Relaxed point defects in TiB2O5 (Pbcn)

Each is one defect in a periodic cell, named by the atoms that it adds and removes. Nearby atoms may have rearranged, and its site needn't be the most stable one. Unless it was free, the lattice is the bulk crystal's, which may come from another functional.

O in place of one B atom (B31O81Ti16, charge -2, atomic moments summing to 0.9 μB), relaxed in r2SCAN:
128
Lattice="6.4074 -9.8453 0 6.4074 9.8453 0 6.4074 0 10.5615" pbc="T T T"
O 8.518 -5.532 0.281
O 1.07 -0.616 0.303
O 7.429 -0.612 0.32
O 8.576 4.318 0.34
O 7.429 -7.64 0.511
O 8.453 -2.753 0.615
O 7.515 2.204 0.618
O 8.532 7.125 0.616
B 7.431 -6.307 0.691
B 2.143 -1.355 0.751
B 8.477 -1.398 0.761
B 7.502 3.562 0.764
O 6.382 -5.639 1.29
Ti 9.584 -4.047 1.33
O 3.228 -0.708 1.28
O 9.542 -0.744 1.316
Ti 6.393 0.929 1.346
O 6.43 4.229 1.302
Ti 12.842 0.879 1.401
Ti 9.616 5.847 1.352
B 5.329 -6.295 1.889
B 10.632 -1.383 1.858
B 4.272 -1.33 1.907
B 5.345 3.608 1.882
O 10.676 -2.742 1.973
O 5.344 2.245 2.039
O 4.274 -2.693 2.08
O 11.698 2.213 2.065
O 5.375 -0.602 2.316
O 11.673 -0.628 2.287
O 10.682 4.343 2.345
O 4.296 4.37 2.315
O 8.971 -7.361 2.775
O 13.723 0.447 2.882
O 8.552 -4.32 2.954
O 7.479 0.59 2.964
O 8.533 5.484 2.961
O 8.519 2.706 3.249
O 7.533 7.609 3.243
O 7.517 -2.203 3.286
B 7.499 -3.563 3.411
B 8.546 1.349 3.401
B 7.465 6.265 3.401
O 7.98 -6.876 3.562
Ti 12.872 -0.862 3.878
O 3.356 0.552 3.898
Ti 9.606 -5.948 3.993
O 6.416 -4.21 3.969
Ti 6.405 -0.903 3.988
O 9.622 0.709 3.963
Ti 9.613 4.003 3.959
O 6.384 5.626 3.95
B 5.34 -3.568 4.528
B 11.704 -3.539 4.488
B 4.248 1.253 4.518
B 10.701 1.356 4.52
O 11.669 -2.201 4.599
O 5.317 -2.212 4.688
O 10.694 2.715 4.685
O 10.648 -7.206 4.767
O 10.656 -4.346 4.954
O 5.429 0.587 5.009
O 11.767 0.61 4.961
O 10.678 5.516 4.964
O 7.5 -0.596 5.61
O 13.856 -0.6 5.629
O 8.543 4.351 5.593
O 8.565 -5.507 5.702
O 8.516 -2.721 5.921
O 7.529 2.222 5.908
O 8.533 7.149 5.888
B 14.94 -1.331 6.039
O 13.95 2.217 6.031
B 7.49 3.575 6.042
B 8.553 -1.365 6.053
B 13.915 3.579 6.134
O 12.818 -5.628 6.602
Ti 9.63 -4.024 6.587
O 9.631 -0.72 6.608
O 16.012 -0.698 6.626
Ti 6.42 0.918 6.611
Ti 12.827 0.91 6.588
O 12.803 4.214 6.638
Ti 9.608 5.853 6.595
B 11.754 -6.279 7.182
B 10.709 -1.371 7.157
B 11.717 3.553 7.163
B 10.687 8.5 7.167
O 10.74 -2.725 7.299
O 11.682 2.197 7.291
O 10.706 7.137 7.308
O 11.758 -7.631 7.355
O 10.693 -5.521 7.634
O 5.35 -0.595 7.604
O 11.753 -0.594 7.619
O 10.654 4.326 7.596
O 14.945 -4.334 8.228
O 8.574 -4.337 8.271
O 7.483 0.558 8.255
O 13.85 0.593 8.273
O 7.497 -2.23 8.55
O 13.904 -2.215 8.541
O 8.527 2.685 8.522
O 14.91 2.708 8.575
B 13.885 -3.573 8.68
B 8.531 1.329 8.7
B 14.922 1.346 8.705
B 13.905 6.261 8.698
O 12.81 -4.223 9.238
Ti 12.799 -0.921 9.247
O 15.996 0.687 9.243
Ti 9.6 3.99 9.239
Ti 9.63 -5.861 9.265
Ti 6.391 -0.927 9.266
O 9.611 0.693 9.267
O 12.825 5.604 9.255
B 11.736 -3.584 9.813
B 10.682 1.346 9.821
B 17.097 1.304 9.801
B 11.735 6.245 9.799
O 10.708 -7.174 9.948
O 11.704 7.601 9.941
O 11.706 -2.227 9.952
O 10.708 2.705 9.951
O 18.138 0.527 10.219
O 10.662 5.486 10.224
O 10.686 -4.35 10.274
O 11.748 0.591 10.264

Ti in place of one O atom (B32O79Ti17, charge +2, atomic moments summing to 1.8 μB), loosely relaxed in r2SCAN:
128
Lattice="6.4074 -9.8453 0 6.4074 9.8453 0 6.4074 0 10.5615" pbc="T T T"
O 8.549 -5.45 0.29
O 1.103 -0.585 0.269
O 7.516 -0.561 0.341
O 8.528 4.342 0.29
O 7.572 -7.588 0.602
O 2.117 -2.708 0.559
O 8.568 -2.661 0.641
O 7.501 2.219 0.613
B 7.485 -6.226 0.682
B 2.165 -1.356 0.706
B 7.468 3.579 0.746
B 8.593 -1.301 0.788
O 6.365 -5.583 1.173
Ti 12.937 0.879 1.229
Ti 9.645 -3.965 1.307
O 3.222 -0.715 1.295
Ti 6.409 0.919 1.315
O 6.396 4.215 1.33
Ti 9.622 5.847 1.256
O 9.675 -0.663 1.358
B 5.323 -6.223 1.789
B 4.292 -1.368 1.865
B 10.757 -1.322 1.894
B 5.332 3.552 1.888
O 4.291 -2.73 2.012
O 10.756 -2.685 2.045
O 5.311 2.197 2.035
O 11.881 2.295 2.154
O 5.357 -0.622 2.318
O 11.846 -0.556 2.339
O 10.648 4.321 2.258
O 4.252 4.296 2.35
O 8.552 5.499 2.944
O 8.558 -4.4 2.957
O 7.443 0.57 2.981
O 7.519 7.627 3.249
O 7.495 -2.291 3.262
O 8.516 2.689 3.284
B 8.448 -8.547 3.44
O 8.322 -7.169 3.36
B 7.487 -3.646 3.395
B 7.49 6.261 3.386
B 8.467 1.333 3.462
O 3.156 0.652 3.827
O 6.412 -4.329 3.948
Ti 12.852 2.27 3.944
Ti 9.538 4.056 3.909
O 6.415 5.619 3.946
Ti 9.677 -5.789 3.999
Ti 6.397 -0.99 3.955
Ti 12.822 -0.994 3.999
O 9.519 0.693 4.096
B 4.249 1.278 4.442
B 5.334 -3.656 4.508
B 11.749 -3.604 4.523
B 10.611 1.337 4.533
O 10.629 -7.207 4.594
O 10.832 2.698 4.553
O 5.319 -2.303 4.65
O 11.712 -2.242 4.698
O 11.801 0.654 4.844
O 5.286 0.533 4.93
O 10.676 5.431 4.948
O 10.683 -4.365 4.965
O 8.575 -5.504 5.647
O 7.45 -0.609 5.591
O 13.849 -0.589 5.622
O 8.563 4.289 5.57
O 7.473 2.194 5.85
O 13.787 2.302 5.8
O 8.54 -2.705 5.897
O 8.511 7.13 5.883
B 8.531 -1.342 6.041
B 7.475 3.549 6.016
B 14.925 -1.359 6.054
B 13.911 3.636 6.131
O 12.822 -5.63 6.577
O 9.607 -0.687 6.606
O 15.993 -0.7 6.606
Ti 6.377 0.914 6.581
Ti 9.617 5.846 6.61
Ti 9.606 -3.98 6.657
Ti 12.771 0.887 6.723
O 12.864 4.272 6.742
B 11.747 -6.263 7.161
B 10.664 -1.329 7.205
B 11.761 3.61 7.242
B 10.669 8.503 7.155
O 11.705 -7.624 7.284
O 11.699 2.247 7.331
O 10.706 7.143 7.286
O 10.699 -2.685 7.354
O 10.695 -5.494 7.619
O 5.327 -0.58 7.591
O 10.686 4.371 7.635
O 11.734 -0.574 7.652
O 14.958 -4.335 8.212
O 7.462 0.599 8.205
O 8.554 -4.33 8.255
O 13.888 0.587 8.281
O 7.494 -2.215 8.506
O 13.923 -2.213 8.535
O 8.53 2.709 8.502
O 14.968 2.691 8.472
B 13.893 -3.576 8.654
B 8.539 1.348 8.65
B 14.972 1.34 8.686
B 13.889 6.275 8.691
Ti 9.618 -5.861 9.237
O 12.815 -4.227 9.2
Ti 6.399 -0.926 9.201
O 9.606 0.697 9.228
Ti 9.613 3.991 9.245
Ti 12.844 -0.939 9.291
O 16.036 0.7 9.267
O 12.827 5.631 9.271
B 11.758 -3.586 9.79
B 10.676 1.336 9.812
B 17.098 1.353 9.838
B 11.751 6.282 9.818
O 11.721 7.645 9.945
O 11.758 -2.234 9.99
O 10.689 2.698 9.967
O 17.099 2.708 10.021
O 10.677 -4.339 10.217
O 18.184 0.605 10.247
O 11.747 0.579 10.257
O 10.688 5.521 10.265

Ti in place of one O atom (B32O79Ti17, charge +4), loosely relaxed in r2SCAN:
128
Lattice="6.4074 -9.8453 0 6.4074 9.8453 0 6.4074 0 10.5615" pbc="T T T"
O 8.563 -5.484 0.307
O 1.086 -0.556 0.32
O 7.531 -0.565 0.333
O 8.528 4.351 0.285
O 7.486 -7.605 0.527
O 2.108 -2.691 0.552
O 8.582 -2.662 0.648
O 7.501 2.223 0.607
B 7.475 -6.228 0.655
B 2.166 -1.348 0.734
B 7.469 3.584 0.744
B 8.613 -1.303 0.784
Ti 12.86 0.851 1.068
O 6.363 -5.589 1.161
Ti 9.616 5.858 1.249
Ti 9.662 -3.954 1.319
O 3.216 -0.705 1.318
O 9.697 -0.652 1.336
Ti 6.416 0.93 1.329
O 6.404 4.22 1.34
B 5.346 -6.213 1.809
B 4.295 -1.366 1.872
B 10.774 -1.309 1.881
B 5.345 3.556 1.897
O 4.284 -2.731 2.006
O 5.315 2.201 2.046
O 10.779 -2.666 2.052
O 12.009 2.287 2.239
O 10.646 4.275 2.247
O 5.363 -0.623 2.315
O 11.868 -0.516 2.316
O 4.264 4.304 2.364
O 8.558 5.51 2.942
O 8.572 -4.403 2.973
O 7.458 0.566 2.982
O 7.516 7.639 3.243
O 7.492 -2.306 3.257
O 8.525 2.69 3.3
O 8.268 -7.146 3.361
B 7.489 -3.658 3.403
B 7.495 6.269 3.386
B 8.467 -8.488 3.478
B 8.472 1.332 3.472
O 3.139 0.665 3.829
Ti 6.399 -1.009 3.949
Ti 9.517 4.077 3.912
Ti 9.707 -5.744 4.009
O 6.416 -4.348 3.958
Ti 12.811 -1.011 4.006
Ti 12.838 2.296 3.995
O 6.426 5.627 3.956
O 9.536 0.701 4.11
B 4.254 1.286 4.441
B 5.333 -3.667 4.511
B 11.764 -3.604 4.537
B 10.616 1.355 4.544
O 10.612 -7.2 4.589
O 5.319 -2.314 4.646
O 10.869 2.712 4.558
O 11.715 -2.237 4.715
O 11.834 0.688 4.829
O 5.282 0.536 4.922
O 10.669 5.425 4.947
O 10.695 -4.36 4.979
O 7.441 -0.619 5.586
O 13.835 -0.57 5.626
O 8.561 4.288 5.568
O 8.589 -5.53 5.672
O 13.698 2.314 5.734
O 7.471 2.195 5.843
O 8.547 -2.716 5.892
O 8.493 7.134 5.882
B 8.522 -1.35 6.026
B 7.47 3.55 6.017
B 14.914 -1.356 6.054
B 13.914 3.652 6.15
O 12.822 -5.629 6.581
O 9.6 -0.689 6.588
O 15.985 -0.697 6.598
Ti 6.376 0.924 6.565
Ti 9.603 5.849 6.609
Ti 9.61 -3.974 6.67
Ti 12.746 0.837 6.798
O 12.886 4.265 6.792
B 10.657 8.495 7.141
B 11.751 -6.262 7.169
B 10.642 -1.334 7.191
O 11.703 -7.626 7.288
B 11.772 3.611 7.275
O 10.697 7.139 7.281
O 10.694 -2.678 7.378
O 11.744 2.233 7.37
O 10.701 -5.488 7.631
O 5.322 -0.592 7.58
O 11.73 -0.562 7.612
O 10.683 4.348 7.634
O 14.962 -4.334 8.217
O 7.458 0.584 8.209
O 13.888 0.607 8.234
O 8.558 -4.349 8.26
O 14.96 2.714 8.432
O 7.501 -2.247 8.475
O 13.903 -2.212 8.54
O 8.535 2.694 8.496
B 8.543 1.332 8.644
B 14.973 1.376 8.649
B 13.893 -3.582 8.655
B 13.886 6.242 8.69
Ti 6.412 -0.968 9.122
Ti 9.611 -5.838 9.236
O 12.819 -4.236 9.206
O 9.608 0.679 9.228
O 16.018 0.711 9.224
Ti 9.613 3.971 9.245
O 12.829 5.615 9.281
Ti 12.841 -0.966 9.35
B 11.761 -3.604 9.794
B 10.676 1.321 9.816
B 17.053 1.382 9.798
B 11.755 6.272 9.828
O 11.748 7.642 9.939
O 11.754 -2.248 10.01
O 10.687 2.682 9.972
O 17.085 2.712 10.036
O 10.674 -4.348 10.215
O 18.144 0.609 10.212
O 11.756 0.567 10.252
O 10.688 5.521 10.276

Ti in place of one O atom (B32O79Ti17, charge +6), loosely relaxed in r2SCAN:
128
Lattice="6.4074 -9.8453 0 6.4074 9.8453 0 6.4074 0 10.5615" pbc="T T T"
O 1.043 -0.653 0.274
O 8.552 4.352 0.285
O 7.416 -0.688 0.461
O 7.47 2.27 0.54
O 8.528 7.114 0.586
O 7.68 -7.816 0.714
O 8.744 -5.722 0.691
B 8.625 -1.386 0.72
B 7.465 3.627 0.733
O 8.312 -2.747 0.756
B 2.071 -1.387 0.785
O 9.726 -0.75 1.116
Ti 12.873 0.767 1.2
Ti 9.501 5.762 1.219
Ti 6.412 -2.185 1.316
Ti 6.388 1.066 1.306
B 8.369 -6.854 1.362
Ti 9.722 -4.102 1.422
O 6.446 4.284 1.357
O 3.09 -0.747 1.468
B 10.766 -1.369 1.795
O 4.491 -2.727 1.893
B 4.188 -1.375 1.901
O 11.644 2.069 1.925
O 10.688 -2.707 2.04
B 11.187 3.22 1.968
B 5.4 3.659 1.968
O 5.318 2.295 2.08
O 5.387 -0.672 2.173
O 10.698 4.359 2.247
O 11.806 -0.617 2.259
O 10.779 -5.403 2.466
O 8.702 -7.135 2.735
O 13.834 0.647 2.928
O 8.608 5.561 2.928
O 7.231 -2.334 3.047
O 7.402 0.589 2.952
O 8.56 -4.333 3.082
B 8.549 -8.492 3.206
O 8.477 2.735 3.24
O 7.521 7.657 3.234
B 8.482 1.366 3.39
B 7.519 6.305 3.401
B 7.463 -3.655 3.517
O 9.564 0.707 3.916
O 3.165 0.76 3.881
Ti 12.815 -0.927 3.967
O 6.475 5.634 3.99
Ti 9.716 -5.703 4.116
Ti 9.522 4.022 4.067
O 6.429 -4.26 4.15
Ti 6.315 -0.814 4.151
B 10.643 1.349 4.472
B 4.204 1.365 4.52
B 5.321 -3.592 4.636
B 11.815 -3.571 4.565
O 10.698 2.717 4.576
O 10.601 -7.139 4.746
O 5.307 -2.211 4.72
O 11.745 -2.222 4.704
O 5.288 0.601 4.935
O 11.71 0.588 4.922
O 10.733 -4.348 5.017
O 10.637 5.516 5.001
O 8.532 -5.468 5.599
O 7.475 -0.597 5.557
O 13.865 -0.571 5.574
O 8.541 4.317 5.643
O 13.848 2.286 5.725
O 8.565 -2.697 5.771
O 7.459 2.217 5.884
O 8.486 7.134 5.924
B 8.574 -1.351 5.979
B 14.927 -1.346 6.02
B 13.844 3.629 6.015
B 7.448 3.572 6.054
Ti 12.803 0.996 6.462
O 12.796 -5.602 6.592
O 9.61 -0.685 6.562
O 16.01 -0.687 6.552
Ti 9.566 -3.962 6.669
Ti 6.397 0.978 6.696
O 12.81 4.249 6.657
Ti 9.598 5.878 6.662
B 10.661 8.516 7.135
B 11.74 -6.233 7.182
B 10.632 -1.34 7.184
B 11.744 3.584 7.217
O 11.747 2.213 7.304
O 10.686 7.162 7.332
O 11.724 -7.592 7.381
O 10.611 -2.676 7.461
O 10.657 -5.479 7.592
O 5.336 -0.573 7.55
O 11.737 -0.599 7.588
O 10.663 4.311 7.681
O 8.489 -4.393 8.221
O 7.492 0.55 8.221
O 13.898 0.556 8.192
O 14.972 -4.352 8.3
O 14.96 2.657 8.405
O 7.435 -2.288 8.45
O 13.883 -2.237 8.498
B 13.872 -3.612 8.62
B 14.995 1.313 8.606
O 8.511 2.667 8.593
B 8.562 1.302 8.684
B 13.817 6.205 8.658
Ti 12.88 -0.822 9.018
O 12.765 -4.278 9.1
Ti 6.375 -0.985 9.142
Ti 9.603 -5.904 9.158
O 9.646 0.644 9.217
O 16.031 0.662 9.207
Ti 9.608 3.941 9.276
O 12.769 5.586 9.291
B 11.739 -3.665 9.734
B 10.72 1.296 9.767
B 17.094 1.326 9.781
B 11.71 6.269 9.831
O 11.694 7.629 9.948
O 10.731 2.652 9.952
O 17.04 2.683 9.995
O 10.653 -4.335 10.187
O 11.973 -2.333 10.171
O 11.797 0.524 10.221
O 18.199 0.598 10.167
O 10.62 5.537 10.316

Ti in place of one O atom (B32O79Ti17, charge +3, atomic moments summing to 0.9 μB), loosely relaxed in r2SCAN:
128
Lattice="6.4074 -9.8453 0 6.4074 9.8453 0 6.4074 0 10.5615" pbc="T T T"
O 8.556 -5.472 0.299
O 1.09 -0.562 0.319
O 7.521 -0.568 0.323
O 8.526 4.351 0.287
O 7.513 -7.597 0.556
O 2.108 -2.695 0.565
O 8.569 -2.668 0.641
O 7.502 2.223 0.609
B 7.474 -6.224 0.667
B 2.163 -1.348 0.732
B 7.47 3.583 0.746
B 8.599 -1.308 0.779
O 6.36 -5.585 1.168
Ti 12.883 0.872 1.15
Ti 9.653 -3.959 1.317
O 3.223 -0.705 1.308
O 9.678 -0.662 1.343
Ti 6.416 0.923 1.323
O 6.401 4.218 1.337
Ti 9.614 5.859 1.26
B 5.321 -6.225 1.781
B 4.296 -1.364 1.869
B 10.757 -1.317 1.889
B 5.34 3.553 1.894
O 4.29 -2.727 2.009
O 10.762 -2.677 2.049
O 5.316 2.198 2.039
O 11.911 2.275 2.135
O 10.641 4.299 2.248
O 5.364 -0.621 2.315
O 11.847 -0.538 2.329
O 4.258 4.298 2.356
O 8.557 5.509 2.948
O 8.563 -4.404 2.963
O 7.458 0.565 2.978
O 7.494 -2.299 3.261
O 8.524 2.686 3.292
O 7.522 7.64 3.252
O 8.309 -7.162 3.352
B 7.488 -3.653 3.4
B 7.494 6.272 3.391
B 8.443 -8.537 3.45
B 8.478 1.328 3.466
O 3.144 0.652 3.831
Ti 12.864 2.295 3.942
Ti 9.53 4.059 3.913
Ti 9.689 -5.777 4.006
O 6.414 -4.338 3.955
Ti 6.4 -0.998 3.952
Ti 12.823 -0.99 3.998
O 6.419 5.631 3.951
O 9.536 0.696 4.102
B 4.245 1.274 4.443
B 5.335 -3.661 4.512
B 11.754 -3.592 4.525
B 10.621 1.347 4.546
O 10.853 2.706 4.55
O 10.621 -7.21 4.594
O 5.32 -2.307 4.65
O 11.715 -2.227 4.697
O 5.283 0.531 4.928
O 11.818 0.67 4.863
O 10.685 -4.354 4.965
O 10.673 5.43 4.95
O 7.443 -0.612 5.591
O 13.847 -0.58 5.63
O 8.563 4.288 5.569
O 8.585 -5.529 5.667
O 7.471 2.195 5.848
O 13.769 2.278 5.81
O 8.54 -2.708 5.897
O 8.506 7.132 5.884
B 8.526 -1.343 6.033
B 7.472 3.551 6.016
B 14.924 -1.357 6.057
B 13.919 3.624 6.152
O 12.822 -5.629 6.58
O 9.604 -0.685 6.591
O 15.993 -0.701 6.609
Ti 6.374 0.923 6.571
Ti 9.606 5.844 6.61
Ti 9.612 -3.975 6.655
Ti 12.781 0.874 6.749
O 12.877 4.26 6.763
B 11.748 -6.26 7.165
B 10.66 -1.329 7.182
B 10.666 8.496 7.156
O 11.701 -7.623 7.285
B 11.77 3.607 7.258
O 10.704 7.137 7.288
O 10.702 -2.679 7.355
O 11.734 2.234 7.359
O 10.699 -5.487 7.627
O 5.326 -0.588 7.598
O 11.742 -0.561 7.607
O 10.685 4.351 7.631
O 14.96 -4.335 8.217
O 7.455 0.59 8.212
O 13.891 0.606 8.244
O 8.558 -4.334 8.255
O 7.501 -2.227 8.502
O 13.911 -2.212 8.536
O 8.533 2.697 8.501
O 14.962 2.711 8.457
B 8.539 1.336 8.648
B 13.893 -3.579 8.655
B 14.975 1.367 8.667
B 13.89 6.26 8.694
Ti 9.614 -5.837 9.237
O 12.815 -4.229 9.204
Ti 6.408 -0.947 9.173
O 9.607 0.684 9.227
O 16.022 0.709 9.248
Ti 9.614 3.981 9.242
Ti 12.837 -0.955 9.312
O 12.829 5.625 9.277
B 11.755 -3.593 9.789
B 10.677 1.324 9.812
B 17.067 1.373 9.825
B 11.752 6.274 9.826
O 11.736 7.642 9.945
O 11.748 -2.236 9.988
O 10.687 2.685 9.969
O 17.087 2.716 10.026
O 10.673 -4.338 10.219
O 11.756 0.571 10.249
O 18.151 0.612 10.25
O 10.687 5.518 10.271

Ti in place of one O atom (B32O79Ti17, charge +1, atomic moments summing to 2.6 μB), relaxed in r2SCAN:
128
Lattice="6.4074 -9.8453 0 6.4074 9.8453 0 6.4074 0 10.5615" pbc="T T T"
O 8.543 -5.425 0.276
O 1.128 -0.594 0.252
O 7.506 -0.565 0.346
O 8.54 4.328 0.298
O 7.565 -7.557 0.58
O 2.119 -2.723 0.571
O 8.567 -2.661 0.637
O 7.502 2.21 0.611
B 7.478 -6.207 0.677
B 2.175 -1.365 0.697
B 7.474 3.57 0.745
B 8.587 -1.304 0.789
O 6.364 -5.564 1.186
Ti 9.65 -3.965 1.312
O 3.246 -0.73 1.267
Ti 6.403 0.916 1.314
Ti 12.977 0.894 1.279
O 6.4 4.212 1.318
Ti 9.618 5.837 1.267
O 9.664 -0.661 1.361
B 5.343 -6.211 1.832
B 4.3 -1.382 1.856
B 10.755 -1.314 1.89
B 5.327 3.557 1.874
O 4.295 -2.74 2.02
O 10.757 -2.678 2.035
O 5.313 2.2 2.028
O 11.91 2.317 2.203
O 5.361 -0.63 2.314
O 11.841 -0.551 2.325
O 4.249 4.3 2.321
O 10.651 4.326 2.279
O 8.554 -4.39 2.949
O 8.549 5.493 2.946
O 7.432 0.572 2.986
O 7.489 -2.284 3.259
O 8.514 2.687 3.275
O 7.551 7.629 3.251
B 8.413 -8.59 3.366
O 8.302 -7.19 3.38
B 7.487 -3.639 3.392
B 7.491 6.271 3.389
B 8.462 1.332 3.461
O 3.133 0.631 3.81
Ti 9.542 4.049 3.914
O 6.408 5.637 3.94
Ti 9.661 -5.813 3.994
O 6.412 -4.317 3.953
Ti 6.39 -0.988 3.955
Ti 12.859 -0.951 3.97
Ti 12.844 2.246 4.001
O 9.51 0.688 4.092
B 4.216 1.256 4.431
B 5.332 -3.651 4.512
B 11.741 -3.566 4.51
O 10.624 -7.23 4.587
B 10.597 1.332 4.55
O 10.808 2.694 4.586
O 5.312 -2.299 4.656
O 11.716 -2.208 4.671
O 5.265 0.513 4.922
O 11.775 0.643 4.865
O 10.68 -4.341 4.956
O 10.674 5.436 4.953
O 8.57 -5.485 5.649
O 7.448 -0.609 5.585
O 13.852 -0.585 5.64
O 8.557 4.287 5.573
O 7.461 2.191 5.832
O 13.817 2.307 5.828
O 8.53 -2.706 5.897
O 8.513 7.132 5.89
B 8.527 -1.346 6.041
B 7.469 3.543 6.011
B 14.923 -1.354 6.063
B 13.918 3.642 6.14
O 12.819 -5.637 6.577
Ti 9.612 -3.981 6.64
O 9.602 -0.692 6.606
O 15.998 -0.702 6.613
Ti 6.365 0.905 6.571
Ti 9.613 5.847 6.609
Ti 12.768 0.877 6.726
O 12.864 4.273 6.748
B 11.743 -6.271 7.154
B 10.66 -1.337 7.204
B 11.76 3.611 7.25
B 10.677 8.501 7.156
O 11.697 -7.631 7.274
O 10.7 -2.692 7.346
O 11.698 2.254 7.342
O 10.707 7.14 7.289
O 10.694 -5.501 7.614
O 5.338 -0.586 7.581
O 10.684 4.377 7.639
O 11.721 -0.583 7.669
O 14.953 -4.332 8.21
O 7.466 0.604 8.184
O 8.564 -4.33 8.255
O 13.894 0.582 8.303
O 7.5 -2.211 8.51
O 13.916 -2.213 8.532
O 8.533 2.716 8.485
O 14.975 2.684 8.488
B 8.538 1.355 8.634
B 13.888 -3.574 8.653
B 14.98 1.33 8.7
B 13.901 6.282 8.689
Ti 9.631 -5.872 9.242
O 12.811 -4.226 9.198
Ti 6.406 -0.907 9.222
O 9.604 0.704 9.216
Ti 9.608 3.997 9.245
Ti 12.839 -0.931 9.283
O 16.048 0.69 9.272
O 12.837 5.635 9.271
B 11.757 -3.584 9.798
B 10.668 1.341 9.81
B 17.126 1.336 9.833
B 11.759 6.286 9.814
O 11.726 7.646 9.942
O 11.761 -2.233 9.999
O 10.677 2.7 9.976
O 17.115 2.698 10.011
O 10.68 -4.341 10.224
O 18.209 0.592 10.227
O 11.738 0.582 10.257
O 10.693 5.523 10.258

Ti in place of one O atom (B32O79Ti17, charge +5, atomic moments summing to 0.9 μB), relaxed in r2SCAN:
128
Lattice="6.4074 -9.8453 0 6.4074 9.8453 0 6.4074 0 10.5615" pbc="T T T"
O 1.035 -0.639 0.273
O 8.556 4.338 0.294
O 7.469 -0.69 0.382
O 7.474 2.247 0.559
O 8.502 7.123 0.586
O 7.656 -7.8 0.719
O 8.767 -5.731 0.68
O 8.389 -2.758 0.74
B 8.649 -1.39 0.692
B 7.475 3.606 0.741
B 2.064 -1.376 0.786
O 9.742 -0.747 1.13
Ti 12.862 0.767 1.205
Ti 9.506 5.79 1.224
Ti 6.398 -2.197 1.305
Ti 6.387 1.023 1.308
B 8.369 -6.849 1.357
Ti 9.711 -4.072 1.41
O 6.45 4.264 1.358
O 3.072 -0.732 1.47
B 10.774 -1.371 1.803
O 4.417 -2.726 1.902
B 4.164 -1.365 1.936
O 11.623 2.066 1.924
O 10.725 -2.712 2.041
B 11.18 3.223 1.984
B 5.397 3.64 1.96
O 5.313 2.275 2.06
O 5.33 -0.654 2.266
O 11.814 -0.611 2.269
O 10.691 4.362 2.26
O 4.379 4.432 2.464
O 8.705 -7.132 2.73
O 7.416 0.585 2.941
O 13.835 0.656 2.931
O 8.597 5.554 2.935
O 8.57 -4.324 3.066
O 7.31 -2.268 3.099
B 8.554 -8.486 3.211
O 8.484 2.729 3.246
O 7.522 7.657 3.243
B 8.491 1.357 3.384
B 7.517 6.304 3.408
B 7.472 -3.611 3.481
O 9.573 0.705 3.919
O 3.162 0.768 3.895
Ti 12.822 -0.921 3.973
O 6.47 5.638 3.999
Ti 9.724 -5.693 4.09
O 6.423 -4.242 4.085
Ti 6.311 -0.843 4.109
Ti 9.517 4.025 4.067
B 10.65 1.348 4.479
B 4.216 1.369 4.523
B 5.323 -3.598 4.613
B 11.81 -3.562 4.566
O 10.696 2.716 4.583
O 10.604 -7.129 4.728
O 5.303 -2.222 4.718
O 11.747 -2.213 4.705
O 5.293 0.61 4.947
O 11.719 0.59 4.929
O 10.726 -4.335 5.012
O 10.649 5.502 5.005
O 8.528 -5.471 5.584
O 7.461 -0.591 5.567
O 13.871 -0.576 5.576
O 8.538 4.321 5.645
O 13.857 2.276 5.745
O 8.549 -2.694 5.798
O 7.473 2.22 5.895
O 8.497 7.129 5.919
B 14.932 -1.351 6.021
B 8.555 -1.341 5.989
B 13.847 3.623 6.009
B 7.449 3.573 6.064
Ti 12.806 0.985 6.486
O 12.795 -5.605 6.603
O 9.606 -0.684 6.564
O 16.01 -0.691 6.558
O 12.808 4.249 6.64
Ti 9.565 -3.963 6.661
Ti 6.396 0.97 6.664
Ti 9.604 5.868 6.662
B 10.661 8.513 7.14
B 11.733 -6.244 7.182
B 10.638 -1.338 7.174
B 11.745 3.585 7.207
O 11.746 2.215 7.298
O 10.685 7.159 7.338
O 11.717 -7.604 7.359
O 10.622 -2.68 7.43
O 10.653 -5.49 7.593
O 5.334 -0.576 7.557
O 11.74 -0.6 7.587
O 10.668 4.312 7.678
O 8.493 -4.386 8.221
O 7.484 0.553 8.218
O 13.893 0.557 8.194
O 14.968 -4.368 8.296
O 14.941 2.666 8.436
O 7.44 -2.279 8.456
O 13.876 -2.257 8.485
B 13.868 -3.628 8.631
B 14.98 1.318 8.617
O 8.514 2.666 8.596
B 8.554 1.299 8.682
B 13.825 6.213 8.657
Ti 12.88 -0.853 9.046
O 12.767 -4.278 9.14
Ti 6.374 -0.979 9.144
Ti 9.601 -5.899 9.172
O 9.634 0.639 9.223
O 16.03 0.668 9.203
Ti 9.616 3.934 9.282
O 12.776 5.587 9.282
B 11.727 -3.641 9.742
B 10.715 1.283 9.771
B 17.094 1.33 9.772
B 11.715 6.264 9.827
O 10.739 2.641 9.937
O 11.699 7.625 9.944
O 17.056 2.686 9.978
O 11.903 -2.297 10.12
O 10.64 -4.332 10.189
O 11.785 0.511 10.231
O 18.195 0.598 10.168
O 10.632 5.526 10.304
